Relaxed structures from a DFT study of these cases:
- bis(cyclopentadienyl)cobalt adsorbed on amorphous Si3N4 with 4.3 NH2 and 4.3 NH per nm²
- the reaction N-H* + CoCp2 → N-Co(C5H5)* + CpH (CoCp2 = bis(cyclopentadienyl)cobalt) on amorphous Si3N4 with 4.3 NH2 and 4.3 NH per nm²

They can include metastable forms and reference structures, such as a clean host or a free molecule. Learned potentials proposed many of the starting structures, and made any amorphous part.

A slab (C10CoH38N46Si31, net moment 1 μB), relaxed in r2SCAN+rVV10 with the first 39 atoms held:
126
Lattice="10.7284 0 0 0.5929 10.8538 0 0 0 30" pbc="T T F"
H 2.188 4.547 6
H 5.754 2.33 6.18
H 10.494 4.26 6.169
H 3.997 7.335 6.398
H 6.981 8.052 6.418
H 3.483 2.948 6.589
H 6.258 10.457 6.727
H 5.228 4.858 6.786
Si 1.007 4.578 6.898
H 1.956 8.568 7.009
H 10.335 1.802 7.178
N 3.734 6.919 7.282
Si 5.192 1.868 7.478
N 3.711 2.662 7.536
N 8.811 6.255 7.483
H 2.967 10.382 7.474
N 5.474 0.144 7.553
H 8.732 0.884 7.606
H 11.187 8.916 7.608
N 0.959 6.191 7.706
Si 7.428 7.49 7.714
N 8.138 0.096 7.828
Si 4.791 5.75 7.882
Si 2.231 7.385 7.867
N 10.335 8.554 8.019
N 1.193 3.546 8.276
Si 10.277 6.88 8.401
N 3.258 10.443 8.433
Si 10.619 2.415 8.501
N 6.178 6.616 8.522
Si 6.696 0.455 8.708
N 6.376 2.136 8.84
Si 2.89 3.427 8.774
Si 9.291 9.658 8.783
Si 8.696 4.95 8.914
N 7.897 8.588 8.904
N 9.094 3.269 8.985
N 3.942 4.813 9.137
N 2.371 7.853 9.543
Si 2.26 0.794 9.616
N 0.538 1.138 9.563
Si 3.484 9.261 9.629
Si 7.497 3.029 9.839
N 9.805 5.956 9.787
N 7.275 4.741 9.894
N 3.076 2.26 9.995
N 4.978 8.625 9.998
Si 6.637 8.917 10.038
Si 6.423 6.2 10.215
N 7.098 10.531 10.343
N 9.64 10.521 10.317
Si 3.916 5.098 10.823
N 3.425 10.558 10.808
Si 10.522 0.269 10.897
Si 1.962 7.068 11.097
N 7.035 7.591 11.098
N 5.012 6.283 11.248
N 2.29 5.347 11.264
N 7.787 2.459 11.459
Si 10.042 5.74 11.45
Si 8.418 10.343 11.511
Si 3.648 2.448 11.621
N 4.627 3.793 11.598
Si 4.7 7.944 11.614
N 0.967 9.681 11.599
N 10.53 4.112 11.841
N 11.107 7.058 11.751
N 3.033 7.992 12.14
N 4.738 1.27 12.239
N 10.474 1.35 12.274
Si 9.434 2.771 12.282
Si 4.376 10.707 12.263
Si 1.473 4.262 12.399
Si 10.636 8.578 12.409
N 8.957 8.866 12.377
Si 6.443 1.782 12.541
H 5.072 4.021 12.481
N 8.738 6.032 12.52
Si 7.915 7.511 12.543
N 2.218 2.69 12.577
N 5.26 9.277 12.587
Si 2.145 9.368 12.831
N 7.373 0.393 12.9
Si 1.264 1.398 13.231
H 8.523 5.295 13.183
N 2.941 10.831 13.318
H 5.773 9.123 13.449
H 7.803 10.675 13.717
N 6.18 2.876 13.829
N 8.991 3.2 13.909
N 1.641 5 13.945
N 0.857 8.819 13.861
H 1.407 5.98 14.016
N 7.025 7.634 14.031
H 6.918 3.446 14.209
H 6.336 6.91 14.203
H 8.574 2.436 14.432
H 5.376 2.764 14.426
H 9.817 3.484 14.427
H 0.92 8.19 14.647
N 0.776 1.842 14.829
H 1.324 4.484 14.755
H 9.828 6.277 14.919
H 7.619 7.708 14.852
H 9.304 9.665 14.882
H 10.704 1.334 15.185
H 1.522 1.77 15.51
C 9.807 6.303 16
C 9.253 9.69 15.961
H 7.093 9.4 16.436
H 7.669 5.894 16.479
H 1.231 6.7 16.531
H 0.686 9.984 16.473
C 8.676 6.089 16.815
C 8.107 9.557 16.773
C 10.399 9.865 16.821
C 10.945 6.524 16.86
Co 9.513 8.012 17.167
C 8.554 9.551 18.132
C 9.092 6.271 18.171
C 10.51 6.453 18.198
C 9.958 9.832 18.158
H 8.45 6.212 19.037
H 7.924 9.421 18.999
H 10.573 9.902 19.041
H 0.387 6.602 19.078

A slab (C10CoH38N46Si31, net moment 1 μB), relaxed in r2SCAN+rVV10 with the first 39 atoms held:
126
Lattice="10.7284 0 0 0.5929 10.8538 0 0 0 30" pbc="T T F"
H 2.188 4.547 6
H 5.754 2.33 6.18
H 10.494 4.26 6.169
H 3.997 7.335 6.398
H 6.981 8.052 6.418
H 3.483 2.948 6.589
H 6.258 10.457 6.727
H 5.228 4.858 6.786
Si 1.007 4.578 6.898
H 1.956 8.568 7.009
H 10.335 1.802 7.178
N 3.734 6.919 7.282
Si 5.192 1.868 7.478
N 3.711 2.662 7.536
N 8.811 6.255 7.483
H 2.967 10.382 7.474
N 5.474 0.144 7.553
H 8.732 0.884 7.606
H 11.187 8.916 7.608
N 0.959 6.191 7.706
Si 7.428 7.49 7.714
N 8.138 0.096 7.828
Si 4.791 5.75 7.882
Si 2.231 7.385 7.867
N 10.335 8.554 8.019
N 1.193 3.546 8.276
Si 10.277 6.88 8.401
N 3.258 10.443 8.433
Si 10.619 2.415 8.501
N 6.178 6.616 8.522
Si 6.696 0.455 8.708
N 6.376 2.136 8.84
Si 2.89 3.427 8.774
Si 9.291 9.658 8.783
Si 8.696 4.95 8.914
N 7.897 8.588 8.904
N 9.094 3.269 8.985
N 3.942 4.813 9.137
N 2.371 7.853 9.543
Si 2.264 0.796 9.617
N 0.543 1.138 9.558
Si 3.486 9.261 9.63
Si 7.498 3.028 9.839
N 9.793 5.973 9.783
N 7.277 4.741 9.898
N 3.078 2.263 10.002
N 4.98 8.625 9.996
Si 6.638 8.919 10.039
Si 6.424 6.2 10.216
N 7.105 10.532 10.344
N 9.651 10.529 10.311
Si 3.923 5.088 10.825
N 3.43 10.56 10.81
Si 10.533 0.274 10.9
Si 1.968 7.059 11.1
N 7.024 7.594 11.107
N 5.012 6.278 11.245
N 2.301 5.334 11.29
Si 10.027 5.749 11.437
N 7.792 2.453 11.459
Si 8.433 10.338 11.504
Si 3.654 2.447 11.63
N 4.642 3.784 11.595
Si 4.711 7.94 11.614
N 0.967 9.68 11.606
N 10.507 4.111 11.771
N 0.385 7.046 11.757
N 3.037 7.989 12.134
N 4.742 1.266 12.25
N 10.5 1.362 12.27
Si 9.446 2.764 12.264
Si 4.381 10.701 12.269
Si 1.42 4.236 12.371
Si 10.643 8.572 12.413
N 8.971 8.86 12.352
Si 6.459 1.762 12.543
H 5.143 3.998 12.452
N 8.736 6.038 12.522
Si 7.92 7.521 12.549
N 2.22 2.705 12.589
N 5.258 9.272 12.592
Si 2.148 9.362 12.827
N 7.393 0.378 12.898
H 8.517 5.312 13.193
Si 1.294 1.387 13.271
N 2.948 10.815 13.322
H 5.798 9.121 13.439
H 7.867 10.657 13.72
N 6.219 2.869 13.826
N 9.076 3.234 13.903
N 0.868 8.799 13.87
N 1.248 4.84 13.989
H 0.924 5.798 14.047
N 7.062 7.693 14.038
H 7.001 3.394 14.191
H 9.851 3.764 14.298
H 6.362 7.001 14.287
H 4.432 4.859 14.352
H 8.823 2.477 14.527
H 5.481 2.695 14.49
H 2.044 4.727 14.605
H 3.138 7.184 14.61
H 0.969 8.121 14.612
H 7.648 7.86 14.846
N 0.973 1.64 14.937
C 4.611 5.606 15.111
H 0.272 2.304 15.223
C 3.911 6.823 15.271
H 0.885 0.784 15.467
C 5.516 5.497 16.214
H 6.171 4.661 16.414
C 4.459 7.52 16.405
H 2.153 3.274 16.493
H 0.822 5.608 16.631
H 4.138 8.49 16.754
Co 3.636 5.693 16.996
C 5.477 6.72 16.963
C 2.302 4.059 17.222
C 1.616 5.29 17.291
H 6.06 6.943 17.842
C 3.312 4.094 18.234
H 4.04 3.318 18.419
C 2.137 6.045 18.405
H 1.804 7.027 18.706
C 3.15 5.284 19.016
H 3.758 5.581 19.855

A slab (C10CoH38N46Si31, net moment 1 μB), relaxed in r2SCAN+rVV10 with the first 39 atoms held:
126
Lattice="10.7284 0 0 0.5929 10.8538 0 0 0 30" pbc="T T F"
H 2.188 4.547 6
H 5.754 2.33 6.18
H 10.494 4.26 6.169
H 3.997 7.335 6.398
H 6.981 8.052 6.418
H 3.483 2.948 6.589
H 6.258 10.457 6.727
H 5.228 4.858 6.786
Si 1.007 4.578 6.898
H 1.956 8.568 7.009
H 10.335 1.802 7.178
N 3.734 6.919 7.282
Si 5.192 1.868 7.478
N 3.711 2.662 7.536
N 8.811 6.255 7.483
H 2.967 10.382 7.474
N 5.474 0.144 7.553
H 8.732 0.884 7.606
H 11.187 8.916 7.608
N 0.959 6.191 7.706
Si 7.428 7.49 7.714
N 8.138 0.096 7.828
Si 4.791 5.75 7.882
Si 2.231 7.385 7.867
N 10.335 8.554 8.019
N 1.193 3.546 8.276
Si 10.277 6.88 8.401
N 3.258 10.443 8.433
Si 10.619 2.415 8.501
N 6.178 6.616 8.522
Si 6.696 0.455 8.708
N 6.376 2.136 8.84
Si 2.89 3.427 8.774
Si 9.291 9.658 8.783
Si 8.696 4.95 8.914
N 7.897 8.588 8.904
N 9.094 3.269 8.985
N 3.942 4.813 9.137
N 2.371 7.853 9.543
Si 2.255 0.799 9.612
N 0.534 1.137 9.559
Si 3.479 9.264 9.636
Si 7.497 3.029 9.839
N 9.804 5.953 9.785
N 7.27 4.739 9.885
N 3.078 2.26 9.992
N 4.984 8.655 10.045
Si 6.649 8.911 10.042
Si 6.427 6.199 10.218
N 9.641 10.514 10.317
N 7.101 10.525 10.353
Si 3.92 5.1 10.824
N 3.409 10.565 10.807
Si 10.52 0.269 10.898
Si 1.948 7.068 11.099
N 7.053 7.585 11.094
N 5.012 6.29 11.245
N 2.299 5.351 11.285
N 7.787 2.461 11.458
Si 10.035 5.732 11.451
Si 8.426 10.33 11.517
Si 3.658 2.444 11.616
N 4.636 3.792 11.596
Si 4.683 7.943 11.629
N 0.957 9.682 11.605
N 11.091 7.061 11.738
N 10.536 4.102 11.826
N 3.017 7.994 12.136
N 4.748 1.256 12.218
N 10.481 1.352 12.272
Si 9.434 2.772 12.281
Si 4.371 10.706 12.251
Si 1.463 4.261 12.4
Si 10.636 8.572 12.427
N 8.954 8.858 12.393
Si 6.456 1.77 12.544
H 5.097 4.026 12.468
N 8.699 5.987 12.493
Si 7.936 7.485 12.537
N 2.229 2.687 12.571
N 5.233 9.252 12.679
Si 2.132 9.375 12.832
N 7.396 0.389 12.896
Si 1.273 1.399 13.227
H 8.618 5.33 13.265
N 2.95 10.826 13.317
H 5.033 9.054 13.66
H 7.907 10.704 13.745
N 6.196 2.819 13.863
N 9.005 3.225 13.898
N 1.466 5.024 13.942
N 0.868 8.809 13.87
H 6.178 7.004 14.041
H 2.101 5.795 14.088
N 7.063 7.527 14.082
H 6.833 3.543 14.16
H 6.786 8.489 14.251
H 8.51 2.52 14.433
H 5.34 2.778 14.391
H 9.845 3.464 14.417
H 4.551 4.931 14.519
H 3.484 7.365 14.473
H 0.979 8.129 14.609
H 10.201 6.423 14.694
N 0.79 1.847 14.824
H 1.462 4.425 14.756
H 10.732 1.316 15.179
C 4.809 5.736 15.194
C 4.229 7.027 15.18
H 1.541 1.774 15.5
C 9.71 6.662 15.626
H 9.723 8.91 15.677
Co 7.666 6.961 15.901
C 5.761 5.693 16.229
C 4.809 7.795 16.191
C 9.457 7.981 16.159
H 9.254 4.639 16.43
C 9.228 5.711 16.547
H 4.552 8.813 16.45
H 6.237 4.8 16.612
C 5.771 6.989 16.864
C 8.811 7.828 17.401
C 8.625 6.425 17.624
H 6.094 7.18 17.878
H 8.459 8.623 18.04
H 8.126 5.982 18.473

A slab (C10CoH38N46Si31, net moment 1 μB), relaxed in r2SCAN+rVV10 with the first 39 atoms held:
126
Lattice="10.7284 0 0 0.5929 10.8538 0 0 0 30" pbc="T T F"
H 2.188 4.547 6
H 5.754 2.33 6.18
H 10.494 4.26 6.169
H 3.997 7.335 6.398
H 6.981 8.052 6.418
H 3.483 2.948 6.589
H 6.258 10.457 6.727
H 5.228 4.858 6.786
Si 1.007 4.578 6.898
H 1.956 8.568 7.009
H 10.335 1.802 7.178
N 3.734 6.919 7.282
Si 5.192 1.868 7.478
N 3.711 2.662 7.536
N 8.811 6.255 7.483
H 2.967 10.382 7.474
N 5.474 0.144 7.553
H 8.732 0.884 7.606
H 11.187 8.916 7.608
N 0.959 6.191 7.706
Si 7.428 7.49 7.714
N 8.138 0.096 7.828
Si 4.791 5.75 7.882
Si 2.231 7.385 7.867
N 10.335 8.554 8.019
N 1.193 3.546 8.276
Si 10.277 6.88 8.401
N 3.258 10.443 8.433
Si 10.619 2.415 8.501
N 6.178 6.616 8.522
Si 6.696 0.455 8.708
N 6.376 2.136 8.84
Si 2.89 3.427 8.774
Si 9.291 9.658 8.783
Si 8.696 4.95 8.914
N 7.897 8.588 8.904
N 9.094 3.269 8.985
N 3.942 4.813 9.137
N 2.371 7.853 9.543
Si 2.263 0.795 9.616
N 0.541 1.14 9.562
Si 3.485 9.26 9.629
Si 7.495 3.03 9.839
N 9.799 5.964 9.788
N 7.275 4.742 9.894
N 3.079 2.261 9.997
N 4.981 8.625 9.993
Si 6.639 8.919 10.039
Si 6.424 6.201 10.218
N 7.102 10.532 10.344
N 9.644 10.525 10.312
Si 3.916 5.096 10.822
N 3.427 10.559 10.808
Si 10.523 0.271 10.895
Si 1.964 7.067 11.097
N 7.024 7.596 11.11
N 5.01 6.281 11.246
N 2.291 5.344 11.268
Si 10.036 5.746 11.45
N 7.785 2.46 11.46
Si 8.427 10.337 11.509
Si 3.653 2.446 11.623
N 4.63 3.793 11.601
Si 4.711 7.945 11.611
N 0.964 9.686 11.608
N 10.524 4.111 11.816
N 0.385 7.052 11.761
N 3.037 7.998 12.127
N 4.742 1.269 12.241
N 10.475 1.357 12.269
Si 9.43 2.776 12.273
Si 4.381 10.705 12.261
Si 1.458 4.253 12.386
Si 10.643 8.574 12.422
N 8.968 8.862 12.363
Si 6.45 1.772 12.546
H 5.075 4.038 12.478
N 8.73 6.031 12.519
N 2.22 2.689 12.579
Si 7.92 7.516 12.554
N 5.256 9.277 12.59
Si 2.148 9.369 12.826
N 7.384 0.385 12.897
Si 1.264 1.393 13.225
H 8.574 5.323 13.229
N 2.947 10.832 13.317
H 5.821 9.135 13.422
H 7.857 10.67 13.723
N 6.198 2.829 13.866
N 9.005 3.221 13.9
N 0.875 8.806 13.873
N 1.582 4.947 13.954
N 7.057 7.688 14.043
H 1.235 5.881 14.109
H 6.867 3.515 14.175
H 3.407 6.742 14.278
H 6.304 7.053 14.286
H 8.54 2.491 14.429
H 5.323 2.827 14.361
H 9.843 3.474 14.414
H 1.021 8.123 14.603
H 1.407 4.347 14.747
N 0.778 1.801 14.839
H 7.633 7.836 14.861
H 10.676 1.305 15.14
C 3.917 6.948 15.205
H 3.875 9.179 15.35
H 1.508 1.614 15.516
C 4.148 8.228 15.787
H 4.271 4.913 16.031
C 4.365 5.984 16.141
H 11.009 6.596 16.053
H 0.92 9.094 16.846
C 0.839 6.867 16.936
C 4.877 8.051 17.014
Co 2.956 7.163 17.081
C 4.994 6.669 17.243
C 1.18 8.18 17.36
H 5.202 8.839 17.676
H 1.433 4.889 17.777
C 1.452 5.967 17.844
H 5.44 6.2 18.107
C 1.874 8.091 18.616
C 2.048 6.727 18.911
H 2.244 8.924 19.193
H 2.572 6.316 19.761

A slab (C10CoH38N46Si31, net moment 1 μB), relaxed in r2SCAN+rVV10 with the first 39 atoms held:
126
Lattice="10.7284 0 0 0.5929 10.8538 0 0 0 30" pbc="T T F"
H 2.188 4.547 6
H 5.754 2.33 6.18
H 10.494 4.26 6.169
H 3.997 7.335 6.398
H 6.981 8.052 6.418
H 3.483 2.948 6.589
H 6.258 10.457 6.727
H 5.228 4.858 6.786
Si 1.007 4.578 6.898
H 1.956 8.568 7.009
H 10.335 1.802 7.178
N 3.734 6.919 7.282
Si 5.192 1.868 7.478
N 3.711 2.662 7.536
N 8.811 6.255 7.483
H 2.967 10.382 7.474
N 5.474 0.144 7.553
H 8.732 0.884 7.606
H 11.187 8.916 7.608
N 0.959 6.191 7.706
Si 7.428 7.49 7.714
N 8.138 0.096 7.828
Si 4.791 5.75 7.882
Si 2.231 7.385 7.867
N 10.335 8.554 8.019
N 1.193 3.546 8.276
Si 10.277 6.88 8.401
N 3.258 10.443 8.433
Si 10.619 2.415 8.501
N 6.178 6.616 8.522
Si 6.696 0.455 8.708
N 6.376 2.136 8.84
Si 2.89 3.427 8.774
Si 9.291 9.658 8.783
Si 8.696 4.95 8.914
N 7.897 8.588 8.904
N 9.094 3.269 8.985
N 3.942 4.813 9.137
N 2.371 7.853 9.543
Si 2.263 0.795 9.618
N 0.54 1.135 9.558
Si 3.488 9.26 9.629
Si 7.499 3.028 9.835
N 9.792 5.973 9.782
N 7.275 4.739 9.893
N 3.064 2.268 10.012
N 4.981 8.621 9.998
Si 6.639 8.917 10.04
Si 6.426 6.198 10.216
N 7.103 10.531 10.345
N 9.65 10.522 10.312
Si 3.92 5.091 10.825
N 3.436 10.559 10.806
Si 10.53 0.267 10.896
Si 1.969 7.061 11.103
N 7.034 7.591 11.104
N 2.299 5.338 11.283
N 5.016 6.277 11.252
Si 10.033 5.742 11.435
N 7.795 2.45 11.45
Si 8.431 10.337 11.505
Si 3.644 2.452 11.64
N 4.635 3.786 11.595
Si 4.707 7.94 11.616
N 0.972 9.681 11.609
N 10.521 4.105 11.763
N 11.112 7.047 11.757
N 3.04 7.989 12.141
N 4.742 1.272 12.255
N 10.487 1.357 12.267
Si 9.444 2.777 12.263
Si 4.384 10.704 12.263
Si 1.425 4.258 12.397
Si 10.646 8.573 12.417
N 8.971 8.863 12.36
Si 6.461 1.771 12.531
H 5.141 3.987 12.452
N 8.72 6.016 12.501
Si 7.932 7.511 12.54
N 2.225 2.714 12.629
N 5.263 9.273 12.591
Si 2.152 9.365 12.838
N 7.388 0.383 12.897
Si 1.266 1.392 13.248
H 8.607 5.322 13.232
N 2.953 10.829 13.313
H 5.81 9.121 13.431
H 7.851 10.662 13.717
N 6.246 2.905 13.793
N 9.064 3.254 13.895
N 0.866 8.805 13.874
N 1.255 4.944 13.969
H 1.125 5.947 13.991
H 7.031 3.455 14.115
H 4.809 5.427 14.052
N 7.101 7.694 14.055
H 9.917 3.605 14.332
H 6.551 6.921 14.415
H 8.732 2.492 14.475
H 5.531 2.772 14.487
H 0.981 8.13 14.616
H 1.941 4.679 14.662
H 7.72 8.003 14.794
N 0.744 1.733 14.853
C 4.386 5.509 15.043
H 10.717 1.132 15.16
H 4.385 7.717 15.402
H 1.483 1.679 15.542
H 3.847 3.375 15.523
H 7.939 5.23 15.527
C 4.128 6.725 15.741
C 3.862 4.415 15.814
C 7.451 5.223 16.492
H 7.045 3.036 16.787
Co 5.419 5.403 16.825
C 3.401 4.945 17.034
C 3.59 6.374 16.998
H 7.495 7.373 17.124
C 7.004 4.041 17.177
C 7.249 6.346 17.342
H 3.338 7.056 17.796
H 2.983 4.386 17.858
C 6.431 4.448 18.393
C 6.549 5.882 18.481
H 5.951 3.811 19.12
H 6.192 6.489 19.299

A slab (C5CoH32N46Si31, net moment 3 μB), relaxed in r2SCAN+rVV10 with the first 39 atoms held:
115
Lattice="10.7284 0 0 0.5929 10.8538 0 0 0 30" pbc="T T F"
H 2.188 4.547 6
H 5.754 2.33 6.18
H 10.494 4.26 6.169
H 3.997 7.335 6.398
H 6.981 8.052 6.418
H 3.483 2.948 6.589
H 6.258 10.457 6.727
H 5.228 4.858 6.786
Si 1.007 4.578 6.898
H 1.956 8.568 7.009
H 10.335 1.802 7.178
N 3.734 6.919 7.282
Si 5.192 1.868 7.478
N 3.711 2.662 7.536
N 8.811 6.255 7.483
H 2.967 10.382 7.474
N 5.474 0.144 7.553
H 8.732 0.884 7.606
H 11.187 8.916 7.608
N 0.959 6.191 7.706
Si 7.428 7.49 7.714
N 8.138 0.096 7.828
Si 4.791 5.75 7.882
Si 2.231 7.385 7.867
N 10.335 8.554 8.019
N 1.193 3.546 8.276
Si 10.277 6.88 8.401
N 3.258 10.443 8.433
Si 10.619 2.415 8.501
N 6.178 6.616 8.522
Si 6.696 0.455 8.708
N 6.376 2.136 8.84
Si 2.89 3.427 8.774
Si 9.291 9.658 8.783
Si 8.696 4.95 8.914
N 7.897 8.588 8.904
N 9.094 3.269 8.985
N 3.942 4.813 9.137
N 2.371 7.853 9.543
Si 2.256 0.794 9.616
N 0.533 1.135 9.564
Si 3.484 9.261 9.628
Si 7.496 3.029 9.839
N 9.805 5.958 9.788
N 7.273 4.74 9.89
N 3.075 2.26 9.996
N 4.978 8.629 9.999
Si 6.639 8.914 10.037
Si 6.426 6.201 10.214
N 7.098 10.529 10.346
N 9.638 10.51 10.323
Si 3.916 5.102 10.821
N 3.418 10.557 10.809
Si 10.515 0.267 10.901
Si 1.96 7.073 11.1
N 7.041 7.587 11.086
N 5.013 6.285 11.248
N 2.29 5.351 11.264
N 7.786 2.463 11.461
Si 10.037 5.746 11.454
Si 8.415 10.325 11.519
Si 3.651 2.449 11.62
N 4.629 3.795 11.597
Si 4.703 7.946 11.61
N 0.952 9.683 11.62
N 10.532 4.116 11.841
N 11.107 7.059 11.761
N 3.035 7.995 12.141
N 4.739 1.27 12.237
N 10.475 1.357 12.272
Si 9.431 2.778 12.28
Si 4.375 10.709 12.259
Si 1.472 4.265 12.395
Si 10.624 8.572 12.433
N 8.94 8.852 12.399
Si 6.448 1.774 12.544
H 5.075 4.037 12.473
N 8.73 6.025 12.518
N 2.221 2.694 12.577
Si 7.885 7.493 12.562
N 5.266 9.281 12.584
Si 2.143 9.37 12.832
N 7.381 0.388 12.901
Si 1.266 1.4 13.222
H 8.574 5.319 13.229
N 2.942 10.833 13.316
H 5.745 9.142 13.466
H 7.85 10.673 13.727
N 6.195 2.832 13.863
N 8.997 3.208 13.91
N 1.651 4.994 13.944
H 6.071 6.954 13.909
N 0.869 8.809 13.88
H 1.453 5.979 14.034
N 6.933 7.492 14
H 6.865 3.523 14.163
H 8.522 2.469 14.417
H 5.316 2.844 14.352
H 9.844 3.421 14.43
H 0.998 8.133 14.618
N 0.781 1.834 14.831
H 1.383 4.468 14.763
H 10.721 1.294 15.166
H 10.339 6.519 15.442
H 1.535 1.72 15.499
Co 7.553 7.492 15.719
H 10.006 9.159 15.804
C 9.697 6.987 16.175
C 9.505 8.381 16.361
C 8.81 6.295 17.037
H 8.71 5.223 17.113
C 8.499 8.555 17.344
H 8.13 9.501 17.71
C 8.061 7.262 17.765
H 7.325 7.055 18.527

A slab (C5CoH32N46Si31, net moment 3 μB), relaxed in r2SCAN+rVV10 with the first 39 atoms held:
115
Lattice="10.7284 0 0 0.5929 10.8538 0 0 0 30" pbc="T T F"
H 2.188 4.547 6
H 5.754 2.33 6.18
H 10.494 4.26 6.169
H 3.997 7.335 6.398
H 6.981 8.052 6.418
H 3.483 2.948 6.589
H 6.258 10.457 6.727
H 5.228 4.858 6.786
Si 1.007 4.578 6.898
H 1.956 8.568 7.009
H 10.335 1.802 7.178
N 3.734 6.919 7.282
Si 5.192 1.868 7.478
N 3.711 2.662 7.536
N 8.811 6.255 7.483
H 2.967 10.382 7.474
N 5.474 0.144 7.553
H 8.732 0.884 7.606
H 11.187 8.916 7.608
N 0.959 6.191 7.706
Si 7.428 7.49 7.714
N 8.138 0.096 7.828
Si 4.791 5.75 7.882
Si 2.231 7.385 7.867
N 10.335 8.554 8.019
N 1.193 3.546 8.276
Si 10.277 6.88 8.401
N 3.258 10.443 8.433
Si 10.619 2.415 8.501
N 6.178 6.616 8.522
Si 6.696 0.455 8.708
N 6.376 2.136 8.84
Si 2.89 3.427 8.774
Si 9.291 9.658 8.783
Si 8.696 4.95 8.914
N 7.897 8.588 8.904
N 9.094 3.269 8.985
N 3.942 4.813 9.137
N 2.371 7.853 9.543
Si 2.255 0.792 9.618
N 0.531 1.133 9.567
Si 3.487 9.26 9.631
Si 7.496 3.033 9.834
N 9.805 5.957 9.785
N 7.27 4.74 9.881
N 3.075 2.259 9.994
N 4.979 8.627 10.009
Si 6.64 8.913 10.04
Si 6.431 6.202 10.215
N 7.099 10.528 10.347
N 9.641 10.493 10.331
Si 3.918 5.107 10.821
N 3.419 10.557 10.811
Si 10.516 0.265 10.909
Si 1.954 7.073 11.102
N 7.066 7.586 11.082
N 5.02 6.287 11.249
N 2.291 5.353 11.267
Si 10.027 5.739 11.448
N 7.786 2.476 11.456
Si 8.412 10.33 11.523
Si 3.648 2.449 11.617
N 4.629 3.796 11.599
Si 4.696 7.943 11.624
N 0.954 9.685 11.636
N 10.532 4.115 11.832
N 11.095 7.058 11.761
N 3.029 7.995 12.144
N 4.737 1.272 12.232
N 10.472 1.359 12.277
Si 9.43 2.783 12.278
Si 4.377 10.707 12.265
Si 1.469 4.264 12.396
Si 10.632 8.571 12.444
Si 6.441 1.792 12.532
H 5.052 4.055 12.481
N 8.695 5.991 12.489
N 8.943 8.867 12.454
N 2.22 2.693 12.573
Si 7.887 7.478 12.566
N 5.263 9.276 12.593
Si 2.146 9.366 12.849
N 7.379 0.413 12.884
Si 1.266 1.402 13.23
H 8.62 5.331 13.256
N 2.943 10.835 13.323
H 5.762 9.128 13.464
H 7.85 10.747 13.744
N 6.201 2.812 13.886
N 9 3.222 13.905
N 0.87 8.795 13.892
N 1.62 4.97 13.957
H 6.845 3.542 14.145
H 1.296 5.917 14.087
N 7.13 7.66 14.078
H 5.297 2.869 14.324
H 8.523 2.506 14.44
H 9.829 3.496 14.423
H 6.458 7.002 14.448
H 0.989 8.112 14.625
H 1.392 4.381 14.747
N 0.8 1.846 14.836
Co 8.193 8.805 15.071
H 10.647 1.474 15.157
H 1.507 1.637 15.53
H 10.253 10.583 15.584
H 7.136 0.721 15.846
C 9.431 10.141 16.125
C 8.101 10.642 16.247
C 9.48 8.89 16.807
H 10.35 8.257 16.906
C 7.352 9.712 17.017
H 6.301 9.793 17.251
C 8.199 8.639 17.365
H 7.912 7.758 17.919
